Relaxed structures from a DFT study of an adlayer of dmpd on Ru(10-11)

They can include metastable forms and reference structures, such as a clean host or a free molecule. Learned potentials proposed many of the starting structures, and made any amorphous part.

A slab (C7H11Ru56), relaxed in rev-vdW-DF2 with the first 28 atoms held:
74
Lattice="9.7555 0 0 -4.8777 9.4871 0 0 0 25" pbc="T T F"
Ru 3.493 0 6
Ru 8.371 1.355 6
Ru 3.493 2.711 6
Ru -1.385 4.066 6
Ru 3.493 5.421 6
Ru -1.385 6.777 6
Ru 3.493 8.132 6
Ru 0.866 0 6.343
Ru 5.743 1.355 6.343
Ru 0.866 2.711 6.343
Ru 5.744 4.066 6.343
Ru 0.866 5.421 6.343
Ru 5.744 6.777 6.343
Ru 0.866 8.132 6.343
Ru 7.241 0 8.058
Ru 2.363 1.355 8.058
Ru 7.241 2.711 8.058
Ru 2.363 4.066 8.058
Ru -2.515 5.421 8.058
Ru 2.363 6.777 8.058
Ru -2.515 8.132 8.058
Ru 4.614 0 8.401
Ru -0.264 1.355 8.401
Ru 4.614 2.711 8.401
Ru -0.264 4.066 8.401
Ru 4.614 5.421 8.401
Ru -0.264 6.777 8.401
Ru 4.614 8.132 8.401
Ru 1.235 2.717 10.128
Ru 1.225 0.013 10.15
Ru 6.115 1.363 10.167
Ru 6.105 4.065 10.163
Ru 1.211 5.427 10.155
Ru 6.087 6.781 10.154
Ru 1.216 8.139 10.156
Ru 3.483 1.364 10.501
Ru -1.388 2.738 10.451
Ru 3.485 4.061 10.477
Ru -1.418 5.438 10.5
Ru 3.465 6.784 10.481
Ru -1.405 8.149 10.505
Ru 3.466 9.485 10.469
Ru 0.105 1.362 12.111
Ru 0.158 4.066 12.127
Ru 5 5.439 12.136
Ru 5.002 8.148 12.137
Ru 4.99 2.689 12.192
Ru 0.129 6.769 12.15
Ru 0.152 9.475 12.167
Ru 2.339 5.434 12.422
Ru -2.549 6.786 12.427
Ru 2.372 8.086 12.423
Ru 2.334 0.004 12.461
Ru 7.327 1.348 12.532
Ru 2.33 2.741 12.495
Ru 7.247 4.113 12.471
H 4.798 0.336 14.04
C 5.121 1.458 14.021
C 2.645 1.6 14.271
C 7.358 2.684 14.312
H 2.68 0.46 14.38
C 3.953 2.246 14.397
H 6.835 3.698 14.366
C 6.521 1.517 14.507
H 8.298 2.702 14.868
H 1.862 1.961 14.951
H 4.903 4.073 15.132
H 1.674 8.959 15.228
C 4.087 3.383 15.385
H 3.16 3.971 15.429
C 6.946 0.464 15.506
H 8.04 0.391 15.572
H 4.284 2.969 16.391
H 6.553 0.711 16.51

A slab (C7H11Ru56), relaxed in rev-vdW-DF2 with the first 28 atoms held:
74
Lattice="9.7555 0 0 -4.8777 9.4871 0 0 0 25" pbc="T T F"
Ru 3.493 0 6
Ru 8.371 1.355 6
Ru 3.493 2.711 6
Ru -1.385 4.066 6
Ru 3.493 5.421 6
Ru -1.385 6.777 6
Ru 3.493 8.132 6
Ru 0.866 0 6.343
Ru 5.743 1.355 6.343
Ru 0.866 2.711 6.343
Ru 5.744 4.066 6.343
Ru 0.866 5.421 6.343
Ru 5.744 6.777 6.343
Ru 0.866 8.132 6.343
Ru 7.241 0 8.058
Ru 2.363 1.355 8.058
Ru 7.241 2.711 8.058
Ru 2.363 4.066 8.058
Ru -2.515 5.421 8.058
Ru 2.363 6.777 8.058
Ru -2.515 8.132 8.058
Ru 4.614 0 8.401
Ru -0.264 1.355 8.401
Ru 4.614 2.711 8.401
Ru -0.264 4.066 8.401
Ru 4.614 5.421 8.401
Ru -0.264 6.777 8.401
Ru 4.614 8.132 8.401
Ru 1.217 0 10.145
Ru 6.1 4.079 10.15
Ru 1.205 5.429 10.12
Ru 6.104 6.789 10.148
Ru 6.099 1.364 10.155
Ru 1.218 2.721 10.163
Ru 1.231 8.138 10.178
Ru 8.343 0.015 10.477
Ru 3.475 1.369 10.477
Ru 8.35 2.721 10.498
Ru 3.465 4.088 10.493
Ru -1.39 5.422 10.494
Ru 3.449 6.773 10.501
Ru -1.378 8.129 10.483
Ru 4.979 0.026 12.139
Ru 0.152 1.356 12.125
Ru 5.006 2.738 12.135
Ru 5.025 5.426 12.133
Ru 5.032 8.131 12.122
Ru 0.154 4.042 12.159
Ru 0.126 6.79 12.152
Ru 2.344 0.002 12.42
Ru 2.378 2.663 12.427
Ru 7.219 4.08 12.419
Ru -2.54 6.785 12.419
Ru 7.224 1.412 12.466
Ru 2.406 5.41 12.537
Ru 2.391 8.198 12.578
C 0.774 5.53 14.06
H 0.061 6.421 14.092
C 7.74 0.004 14.312
H 0.222 4.643 14.435
H 7.283 0.999 14.575
C 2.101 5.742 14.635
C 2.708 7.068 14.586
H 3.931 9.456 14.555
C 2.028 8.348 14.668
H 3.784 7.067 14.807
H 0.14 9.395 14.88
H 2.361 3.694 15.286
C 0.724 8.602 15.382
H 3.789 4.733 15.529
H 0.083 7.718 15.474
C 2.689 4.709 15.562
H 0.951 8.954 16.405
H 2.37 4.903 16.603

A slab (C7H11Ru56), relaxed in rev-vdW-DF2 with the first 28 atoms held:
74
Lattice="9.7555 0 0 -4.8777 9.4871 0 0 0 25" pbc="T T F"
Ru 3.493 0 6
Ru 8.371 1.355 6
Ru 3.493 2.711 6
Ru -1.385 4.066 6
Ru 3.493 5.421 6
Ru -1.385 6.777 6
Ru 3.493 8.132 6
Ru 0.866 0 6.343
Ru 5.743 1.355 6.343
Ru 0.866 2.711 6.343
Ru 5.744 4.066 6.343
Ru 0.866 5.421 6.343
Ru 5.744 6.777 6.343
Ru 0.866 8.132 6.343
Ru 7.241 0 8.058
Ru 2.363 1.355 8.058
Ru 7.241 2.711 8.058
Ru 2.363 4.066 8.058
Ru -2.515 5.421 8.058
Ru 2.363 6.777 8.058
Ru -2.515 8.132 8.058
Ru 4.614 0 8.401
Ru -0.264 1.355 8.401
Ru 4.614 2.711 8.401
Ru -0.264 4.066 8.401
Ru 4.614 5.421 8.401
Ru -0.264 6.777 8.401
Ru 4.614 8.132 8.401
Ru 1.237 2.718 10.137
Ru 1.22 5.422 10.142
Ru 1.208 0.005 10.155
Ru 6.102 1.363 10.166
Ru 6.111 4.079 10.164
Ru 6.093 6.774 10.16
Ru 1.21 8.136 10.154
Ru 8.361 2.686 10.448
Ru 8.335 0 10.497
Ru 3.477 1.372 10.492
Ru 3.485 4.086 10.497
Ru -1.409 5.427 10.471
Ru 3.48 6.771 10.494
Ru -1.415 8.139 10.489
Ru 0.145 1.362 12.126
Ru 5.003 2.706 12.137
Ru 0.106 4.059 12.111
Ru 0.135 6.769 12.139
Ru 5.001 8.152 12.147
Ru 0.128 9.483 12.141
Ru 4.994 5.415 12.233
Ru 2.335 0.004 12.425
Ru -2.515 6.823 12.42
Ru 2.332 8.139 12.425
Ru 7.259 1.325 12.473
Ru 2.335 2.714 12.458
Ru 7.325 4.087 12.516
Ru 2.322 5.456 12.488
H 4.819 2.942 14.022
C 5.174 4.049 14.07
C 2.701 4.276 14.235
H 6.798 1.903 14.446
C 7.364 2.876 14.353
H 2.696 3.135 14.363
C 4.032 4.883 14.404
C 6.582 4.097 14.514
H -1.431 2.84 14.871
H 1.927 4.659 14.914
H -2.856 6.186 15.058
H 4.903 6.755 15.138
C -2.628 5.171 15.426
C 4.105 6.043 15.378
H 3.157 6.598 15.362
H -1.535 5.085 15.491
H 6.709 5.08 16.444
H 4.267 5.664 16.403

A slab (C7H11Ru56), relaxed in rev-vdW-DF2 with the first 28 atoms held:
74
Lattice="9.7555 0 0 -4.8777 9.4871 0 0 0 25" pbc="T T F"
Ru 3.493 0 6
Ru 8.371 1.355 6
Ru 3.493 2.711 6
Ru -1.385 4.066 6
Ru 3.493 5.421 6
Ru -1.385 6.777 6
Ru 3.493 8.132 6
Ru 0.866 0 6.343
Ru 5.743 1.355 6.343
Ru 0.866 2.711 6.343
Ru 5.744 4.066 6.343
Ru 0.866 5.421 6.343
Ru 5.744 6.777 6.343
Ru 0.866 8.132 6.343
Ru 7.241 0 8.058
Ru 2.363 1.355 8.058
Ru 7.241 2.711 8.058
Ru 2.363 4.066 8.058
Ru -2.515 5.421 8.058
Ru 2.363 6.777 8.058
Ru -2.515 8.132 8.058
Ru 4.614 0 8.401
Ru -0.264 1.355 8.401
Ru 4.614 2.711 8.401
Ru -0.264 4.066 8.401
Ru 4.614 5.421 8.401
Ru -0.264 6.777 8.401
Ru 4.614 8.132 8.401
Ru 1.215 0.009 10.146
Ru 6.099 1.357 10.138
Ru 1.216 5.435 10.142
Ru 6.106 6.773 10.131
Ru 1.22 2.721 10.161
Ru 6.091 4.071 10.156
Ru 1.227 8.146 10.154
Ru 3.468 1.372 10.471
Ru -1.395 2.713 10.485
Ru 3.467 4.083 10.5
Ru -1.402 5.426 10.48
Ru 3.503 6.79 10.503
Ru -1.428 8.152 10.499
Ru 3.51 9.479 10.498
Ru 5.023 0.003 12.124
Ru 5.03 2.721 12.122
Ru 0.125 4.086 12.14
Ru 0.118 6.786 12.134
Ru 0.103 1.391 12.158
Ru 5.001 5.399 12.175
Ru 4.98 8.139 12.221
Ru 7.208 1.361 12.414
Ru 7.24 4.04 12.419
Ru 2.314 5.44 12.416
Ru -2.49 6.746 12.437
Ru 2.318 8.136 12.42
Ru 2.359 2.788 12.475
Ru 2.424 0.053 12.557
C 5.667 6.909 14.077
C 2.885 1.43 14.26
C -3.956 9.444 14.333
H 0.28 0.865 14.428
H -2.999 6.791 14.384
C 5.036 8.199 14.371
H 2.204 2.329 14.452
H 5.121 6.031 14.474
H 3.907 1.61 14.609
C 2.319 0.152 14.674
H 3.068 7.383 14.812
H 3.198 9.164 14.999
C 3.732 8.208 15.131
H -0.728 8.742 15.378
C -1.787 8.808 15.667
H -2.177 7.79 15.778
H 3.92 8.076 16.214
H -1.846 9.292 16.659

A slab (C7H11Ru56), relaxed in rev-vdW-DF2 with the first 28 atoms held:
74
Lattice="9.7555 0 0 -4.8777 9.4871 0 0 0 25" pbc="T T F"
Ru 3.493 0 6
Ru 8.371 1.355 6
Ru 3.493 2.711 6
Ru -1.385 4.066 6
Ru 3.493 5.421 6
Ru -1.385 6.777 6
Ru 3.493 8.132 6
Ru 0.866 0 6.343
Ru 5.743 1.355 6.343
Ru 0.866 2.711 6.343
Ru 5.744 4.066 6.343
Ru 0.866 5.421 6.343
Ru 5.744 6.777 6.343
Ru 0.866 8.132 6.343
Ru 7.241 0 8.058
Ru 2.363 1.355 8.058
Ru 7.241 2.711 8.058
Ru 2.363 4.066 8.058
Ru -2.515 5.421 8.058
Ru 2.363 6.777 8.058
Ru -2.515 8.132 8.058
Ru 4.614 0 8.401
Ru -0.264 1.355 8.401
Ru 4.614 2.711 8.401
Ru -0.264 4.066 8.401
Ru 4.614 5.421 8.401
Ru -0.264 6.777 8.401
Ru 4.614 8.132 8.401
Ru 6.084 1.374 10.107
Ru 6.116 4.061 10.138
Ru 6.096 6.78 10.144
Ru 1.218 8.142 10.146
Ru 1.223 0.011 10.154
Ru 1.231 2.715 10.184
Ru 1.23 5.423 10.166
Ru 8.345 0.011 10.489
Ru 3.47 1.36 10.486
Ru -1.395 2.721 10.491
Ru 3.483 4.076 10.465
Ru -1.39 5.412 10.502
Ru 3.477 6.787 10.481
Ru -1.411 8.143 10.484
Ru 5.019 0.015 12.141
Ru 5.015 2.702 12.125
Ru 5.043 5.436 12.116
Ru 0.126 6.802 12.138
Ru 5.01 8.122 12.133
Ru 0.128 1.327 12.174
Ru 0.142 4.092 12.173
Ru -2.534 6.811 12.414
Ru 2.34 8.135 12.415
Ru -2.515 9.462 12.427
Ru 7.198 1.326 12.487
Ru 7.227 4.073 12.522
Ru 2.412 5.487 12.457
Ru 2.405 2.712 12.56
C 8.604 1.828 14.031
H -0.126 1.307 14.088
C 2.711 4.074 14.245
C -1.042 3.287 14.262
C 0.266 3.923 14.305
H 6.644 4.297 14.32
H 2.494 5.208 14.35
C 1.57 3.227 14.53
H 0.24 4.946 14.715
H 8.015 1.272 14.79
H 3.658 3.87 14.754
C 7.565 3.967 14.957
H -1.88 4.886 15.47
H 1.038 1.358 15.576
C 1.73 2.208 15.644
H 2.752 1.802 15.653
H 7.072 3.273 15.658
H 1.546 2.703 16.617

A slab (C14H22Ru56), relaxed in rev-vdW-DF2 with the first 28 atoms held:
92
Lattice="9.7555 0 0 -4.8777 9.4871 0 0 0 25" pbc="T T F"
Ru 3.493 0 6
Ru 8.371 1.355 6
Ru 3.493 2.711 6
Ru -1.385 4.066 6
Ru 3.493 5.421 6
Ru -1.385 6.777 6
Ru 3.493 8.132 6
Ru 0.866 0 6.343
Ru 5.743 1.355 6.343
Ru 0.866 2.711 6.343
Ru 5.744 4.066 6.343
Ru 0.866 5.421 6.343
Ru 5.744 6.777 6.343
Ru 0.866 8.132 6.343
Ru 7.241 0 8.058
Ru 2.363 1.355 8.058
Ru 7.241 2.711 8.058
Ru 2.363 4.066 8.058
Ru -2.515 5.421 8.058
Ru 2.363 6.777 8.058
Ru -2.515 8.132 8.058
Ru 4.614 0 8.401
Ru -0.264 1.355 8.401
Ru 4.614 2.711 8.401
Ru -0.264 4.066 8.401
Ru 4.614 5.421 8.401
Ru -0.264 6.777 8.401
Ru 4.614 8.132 8.401
Ru 1.211 0.009 10.144
Ru 6.1 1.347 10.143
Ru 1.227 2.731 10.123
Ru 1.192 5.428 10.111
Ru 1.225 8.132 10.138
Ru 6.103 4.068 10.151
Ru 6.094 6.766 10.162
Ru 8.381 0.017 10.494
Ru 3.465 1.368 10.492
Ru 8.362 2.699 10.492
Ru 3.493 4.095 10.515
Ru -1.402 5.418 10.487
Ru 3.49 6.764 10.513
Ru -1.405 8.13 10.458
Ru 0.141 4.106 12.142
Ru 0.141 6.769 12.102
Ru 5.019 8.126 12.137
Ru 0.141 9.483 12.114
Ru 0.094 1.356 12.23
Ru 4.976 2.71 12.156
Ru 5.015 5.429 12.263
Ru 7.213 1.331 12.398
Ru 2.354 2.741 12.402
Ru 7.282 4.065 12.432
Ru -2.473 6.767 12.432
Ru 2.359 8.156 12.428
Ru 2.352 5.445 12.566
Ru -2.446 9.481 12.58
C 0.705 2.51 14.096
C -1.909 8.155 14.229
C 4.878 3.046 14.268
C 2.32 6.812 14.287
H 2.958 7.757 14.315
C -3.971 9.48 14.325
C 0.098 1.21 14.373
H 1.776 2.624 14.4
C 5.358 4.417 14.435
C 4.523 5.585 14.427
H -2.524 7.197 14.359
H 5.177 8.551 14.407
H 3.812 2.9 14.477
H 0.142 3.381 14.474
H 7.585 4.088 14.486
C 3.051 5.585 14.602
H -0.881 8.021 14.584
C -2.577 9.354 14.705
H 7.823 1.89 14.761
H 5.48 2.293 14.797
H 5.027 6.492 14.799
H 1.389 6.946 14.852
H 8.111 0.17 15.147
C 6.726 4.52 15.079
C 8.565 1.171 15.159
H -2.748 5.546 15.335
H 4.027 0.761 15.647
C 2.944 0.657 15.811
H 1.395 4.768 15.758
C 2.493 4.829 15.796
H 2.507 1.653 15.945
H 2.9 3.816 15.902
H 6.724 3.91 16.002
H 8.752 1.448 16.216
H 2.764 5.377 16.718
H 2.799 0.113 16.763

A slab (C14H22Ru56), relaxed in rev-vdW-DF2 with the first 28 atoms held:
92
Lattice="9.7555 0 0 -4.8777 9.4871 0 0 0 25" pbc="T T F"
Ru 3.493 0 6
Ru 8.371 1.355 6
Ru 3.493 2.711 6
Ru -1.385 4.066 6
Ru 3.493 5.421 6
Ru -1.385 6.777 6
Ru 3.493 8.132 6
Ru 0.866 0 6.343
Ru 5.743 1.355 6.343
Ru 0.866 2.711 6.343
Ru 5.744 4.066 6.343
Ru 0.866 5.421 6.343
Ru 5.744 6.777 6.343
Ru 0.866 8.132 6.343
Ru 7.241 0 8.058
Ru 2.363 1.355 8.058
Ru 7.241 2.711 8.058
Ru 2.363 4.066 8.058
Ru -2.515 5.421 8.058
Ru 2.363 6.777 8.058
Ru -2.515 8.132 8.058
Ru 4.614 0 8.401
Ru -0.264 1.355 8.401
Ru 4.614 2.711 8.401
Ru -0.264 4.066 8.401
Ru 4.614 5.421 8.401
Ru -0.264 6.777 8.401
Ru 4.614 8.132 8.401
Ru 1.201 0.012 10.14
Ru 1.214 2.73 10.117
Ru 1.195 5.42 10.126
Ru 6.109 6.775 10.148
Ru 1.217 8.134 10.146
Ru 6.095 1.349 10.154
Ru 6.116 4.07 10.169
Ru 8.37 0.027 10.513
Ru 3.451 1.35 10.48
Ru 8.369 2.693 10.498
Ru 3.485 4.082 10.475
Ru -1.402 5.412 10.497
Ru 3.473 6.784 10.479
Ru -1.413 8.126 10.464
Ru 4.995 2.7 12.13
Ru 4.981 5.476 12.113
Ru 0.157 6.755 12.103
Ru 5.022 8.132 12.119
Ru 0.15 9.477 12.11
Ru 0.106 1.363 12.246
Ru 0.124 4.11 12.164
Ru 7.216 1.315 12.413
Ru 2.363 2.739 12.398
Ru -2.464 6.771 12.432
Ru 2.37 8.137 12.443
Ru 7.181 4.089 12.588
Ru 2.374 5.429 12.581
Ru -2.444 9.474 12.562
H 4.682 2.921 13.969
C 0.815 2.523 14.075
C 5.813 3.18 14.129
C 5.004 5.618 14.223
C -1.783 8.184 14.203
H 1.921 2.631 14.321
C 2.675 6.667 14.325
H 3.22 7.662 14.271
C 1.035 0.013 14.363
C 0.226 1.229 14.407
H -2.354 7.214 14.38
H 0.285 3.404 14.483
C 6.03 4.566 14.499
C 3.534 5.497 14.49
H -0.732 8.071 14.496
H 5.308 8.581 14.489
H 5.376 6.593 14.581
C -2.434 9.388 14.689
H 6.229 2.41 14.79
H 1.812 6.721 14.998
H 8.126 0.314 15.077
H 8.145 2.099 15.116
C 8.751 1.2 15.276
H 4.189 0.981 15.37
H 3.585 3.576 15.534
H -1.867 4.219 15.606
C 3.135 4.572 15.622
C 3.162 0.755 15.697
H 2.043 4.461 15.7
C 6.957 4.8 15.68
H -2.526 5.859 15.789
H 2.637 1.695 15.904
H 9.044 1.174 16.344
H 6.441 4.496 16.612
H 3.498 5.005 16.575
H 3.226 0.202 16.652

A slab (C14H22Ru56), relaxed in rev-vdW-DF2 with the first 28 atoms held:
92
Lattice="9.7555 0 0 -4.8777 9.4871 0 0 0 25" pbc="T T F"
Ru 3.493 0 6
Ru 8.371 1.355 6
Ru 3.493 2.711 6
Ru -1.385 4.066 6
Ru 3.493 5.421 6
Ru -1.385 6.777 6
Ru 3.493 8.132 6
Ru 0.866 0 6.343
Ru 5.743 1.355 6.343
Ru 0.866 2.711 6.343
Ru 5.744 4.066 6.343
Ru 0.866 5.421 6.343
Ru 5.744 6.777 6.343
Ru 0.866 8.132 6.343
Ru 7.241 0 8.058
Ru 2.363 1.355 8.058
Ru 7.241 2.711 8.058
Ru 2.363 4.066 8.058
Ru -2.515 5.421 8.058
Ru 2.363 6.777 8.058
Ru -2.515 8.132 8.058
Ru 4.614 0 8.401
Ru -0.264 1.355 8.401
Ru 4.614 2.711 8.401
Ru -0.264 4.066 8.401
Ru 4.614 5.421 8.401
Ru -0.264 6.777 8.401
Ru 4.614 8.132 8.401
Ru 1.209 2.724 10.149
Ru 6.08 4.077 10.119
Ru 1.197 5.433 10.11
Ru -3.66 9.485 10.14
Ru 6.092 1.367 10.158
Ru 6.108 6.788 10.177
Ru 1.221 8.13 10.159
Ru 8.338 0.018 10.458
Ru 3.469 1.368 10.487
Ru 8.339 2.738 10.509
Ru 3.475 4.075 10.494
Ru -1.425 5.416 10.517
Ru 3.473 6.766 10.496
Ru -1.385 8.136 10.487
Ru 5.007 0.017 12.122
Ru 0.148 1.379 12.106
Ru 5.035 2.703 12.145
Ru 0.163 4.044 12.145
Ru 5.034 5.426 12.131
Ru 0.145 6.79 12.126
Ru 5.014 8.142 12.107
Ru 7.252 1.355 12.447
Ru 2.371 2.68 12.403
Ru 2.351 0.054 12.456
Ru 2.413 5.396 12.506
Ru 7.28 4.05 12.571
Ru -2.507 6.852 12.634
Ru 2.388 8.182 12.562
C 0.873 5.527 14.019
H 0.252 6.481 14.05
C 5.645 4.235 14.057
H 4.956 5.148 14.057
C 3.051 9.415 14.236
C -2.082 8.206 14.319
H 5.066 3.361 14.42
H 0.288 4.654 14.373
H 4.141 9.386 14.379
H 7.512 0.928 14.528
C 2.84 6.989 14.47
H 3.925 6.95 14.539
H -1.015 8.223 14.529
C 2.197 5.678 14.605
C -2.191 5.771 14.594
H -2.568 9.189 14.578
C 6.947 4.447 14.672
C -2.865 7.049 14.743
C 2.24 8.288 14.688
H -1.153 5.754 14.925
H 0.498 9.404 15.333
H 2.318 3.666 15.378
H 6.973 2.512 15.643
C 2.64 4.686 15.648
H 5.193 8.129 15.606
C 1.106 8.539 15.643
H -1.219 3.369 15.692
C 7.444 3.501 15.737
H 3.729 4.676 15.785
C 5.816 7.242 15.78
H 0.453 7.667 15.78
H 5.176 6.363 15.924
H 2.189 4.94 16.627
H 1.536 8.773 16.634
H 7.195 3.899 16.74
H -3.414 7.407 16.741

A slab (C14H22Ru56), relaxed in rev-vdW-DF2 with the first 28 atoms held:
92
Lattice="9.7555 0 0 -4.8777 9.4871 0 0 0 25" pbc="T T F"
Ru 3.493 0 6
Ru 8.371 1.355 6
Ru 3.493 2.711 6
Ru -1.385 4.066 6
Ru 3.493 5.421 6
Ru -1.385 6.777 6
Ru 3.493 8.132 6
Ru 0.866 0 6.343
Ru 5.743 1.355 6.343
Ru 0.866 2.711 6.343
Ru 5.744 4.066 6.343
Ru 0.866 5.421 6.343
Ru 5.744 6.777 6.343
Ru 0.866 8.132 6.343
Ru 7.241 0 8.058
Ru 2.363 1.355 8.058
Ru 7.241 2.711 8.058
Ru 2.363 4.066 8.058
Ru -2.515 5.421 8.058
Ru 2.363 6.777 8.058
Ru -2.515 8.132 8.058
Ru 4.614 0 8.401
Ru -0.264 1.355 8.401
Ru 4.614 2.711 8.401
Ru -0.264 4.066 8.401
Ru 4.614 5.421 8.401
Ru -0.264 6.777 8.401
Ru 4.614 8.132 8.401
Ru 6.068 4.073 10.13
Ru 6.096 6.777 10.12
Ru -3.669 9.485 10.123
Ru 6.096 1.355 10.159
Ru 1.212 2.72 10.152
Ru 1.214 5.417 10.165
Ru 1.22 8.148 10.168
Ru 3.467 6.758 10.442
Ru 8.34 0.016 10.465
Ru 3.502 1.351 10.502
Ru 8.35 2.731 10.475
Ru 3.47 4.054 10.505
Ru -1.404 5.422 10.519
Ru -1.396 8.164 10.506
Ru 0.157 1.357 12.122
Ru 5.003 5.466 12.104
Ru 0.135 6.77 12.139
Ru 4.979 8.121 12.103
Ru 5.01 2.748 12.169
Ru 0.086 4.054 12.201
Ru 0.122 9.478 12.268
Ru 7.285 1.362 12.412
Ru 2.361 2.706 12.449
Ru -2.542 6.811 12.421
Ru -2.506 9.463 12.434
Ru 2.39 5.402 12.455
Ru 2.468 8.161 12.535
Ru 7.208 4.123 12.592
H -0.05 6.957 13.997
C 0.694 2.116 14.067
C 0.315 8.064 14.094
C -2.166 8.345 14.219
H 7.912 1.999 14.263
H 5.521 2.481 14.343
C -1.587 3.109 14.262
C -0.123 3.344 14.313
C 5.761 3.568 14.272
C 2.528 6.894 14.299
H -2.203 7.203 14.306
H 1.783 2.323 14.357
H 1.978 5.905 14.358
C 1.723 8.087 14.547
C -0.818 8.887 14.463
H 4.949 4.207 14.641
H 0.445 1.218 14.673
C 7.094 3.969 14.715
H 3.485 6.849 14.826
H -2.938 8.713 14.914
H 6.888 0.604 15.373
C 0.425 4.204 15.446
H 1.524 4.165 15.44
H 0.133 5.259 15.392
H 3.241 1.111 15.487
H 5.009 1.063 15.546
C 4.11 0.443 15.558
H 6.286 5.729 15.637
C 2.247 9.043 15.593
C -2.598 5.066 15.746
H -1.693 5.678 15.69
H 3.343 8.96 15.651
H 0.083 3.806 16.422
H -0.812 9.424 16.541
H 1.832 8.8 16.589
H 7.118 4.622 16.759

A slab (C21H33Ru56), relaxed in rev-vdW-DF2 with the first 28 atoms held:
110
Lattice="9.7555 0 0 -4.8777 9.4871 0 0 0 25" pbc="T T F"
Ru 3.493 0 6
Ru 8.371 1.355 6
Ru 3.493 2.711 6
Ru -1.385 4.066 6
Ru 3.493 5.421 6
Ru -1.385 6.777 6
Ru 3.493 8.132 6
Ru 0.866 0 6.343
Ru 5.743 1.355 6.343
Ru 0.866 2.711 6.343
Ru 5.744 4.066 6.343
Ru 0.866 5.421 6.343
Ru 5.744 6.777 6.343
Ru 0.866 8.132 6.343
Ru 7.241 0 8.058
Ru 2.363 1.355 8.058
Ru 7.241 2.711 8.058
Ru 2.363 4.066 8.058
Ru -2.515 5.421 8.058
Ru 2.363 6.777 8.058
Ru -2.515 8.132 8.058
Ru 4.614 0 8.401
Ru -0.264 1.355 8.401
Ru 4.614 2.711 8.401
Ru -0.264 4.066 8.401
Ru 4.614 5.421 8.401
Ru -0.264 6.777 8.401
Ru 4.614 8.132 8.401
Ru 1.199 0.002 10.079
Ru 6.084 1.373 10.145
Ru 1.207 2.716 10.133
Ru 1.211 5.418 10.094
Ru 1.234 8.122 10.136
Ru 6.085 4.076 10.179
Ru 6.088 6.792 10.169
Ru 8.35 0.042 10.504
Ru 3.464 1.351 10.488
Ru 8.331 2.703 10.498
Ru 3.477 4.083 10.526
Ru -1.399 5.447 10.496
Ru 3.474 6.767 10.498
Ru -1.42 8.132 10.479
Ru 0.199 4.077 12.11
Ru 5.052 8.172 12.14
Ru 0.114 9.441 12.062
Ru 0.146 1.419 12.224
Ru 5.008 2.684 12.174
Ru 5.028 5.457 12.192
Ru 0.162 6.781 12.204
Ru -2.501 6.801 12.42
Ru 2.416 8.142 12.407
Ru 7.281 1.359 12.493
Ru 2.374 2.758 12.451
Ru 7.282 4.097 12.463
Ru 2.398 0.055 12.601
Ru 2.43 5.396 12.59
H 4.804 2.144 13.938
C 0.255 0.177 14.018
C 3.663 1.852 13.973
H 4.97 5.668 14.054
C 1.254 7.072 14.08
H 4.445 8.77 14.055
C -0.085 9.121 14.146
H -1.45 4.13 14.347
C 3.923 5.199 14.273
C -0.066 7.647 14.259
H 2.111 7.809 14.3
C 3.565 0.424 14.411
C -0.418 1.436 14.354
H 4.08 4.13 14.412
H 5.701 0.076 14.585
C 7.879 1.353 14.631
C 7.269 3.821 14.612
H 1.462 6.152 14.642
H -3.697 9.468 14.571
H 3.237 2.543 14.724
H -2.097 6.977 14.788
H 1.391 2.426 15.032
C 7.094 2.479 15.035
H 7.598 0.419 15.139
H -0.788 5.802 15.091
C -1.037 6.869 15.113
H -0.041 3.419 15.196
H 6.717 4.583 15.175
C 0.327 2.39 15.267
H 4.837 7.426 15.39
C 3.548 5.793 15.58
C 2.989 0.243 15.825
C 4.035 6.993 16
H -2.452 8.799 15.963
H 2.337 1.072 16.121
C 6.08 2.257 16.128
H 5.222 2.941 16.059
H 1.626 4.861 16.099
H 5.728 1.22 16.188
H -0.992 7.208 16.165
H 0.193 2.071 16.321
H 3.825 0.213 16.549
H 3.054 3.895 16.452
C 2.668 4.928 16.453
H 6.59 2.476 17.085
H 1.55 7.37 17.108
H -4.56 9.277 17.073
C 3.647 7.785 17.164
H 2.647 5.294 17.487
C 2.375 7.881 17.608
C 4.75 8.587 17.807
H 5.564 7.932 18.159
H 2.126 8.497 18.474
H 4.382 9.178 18.656
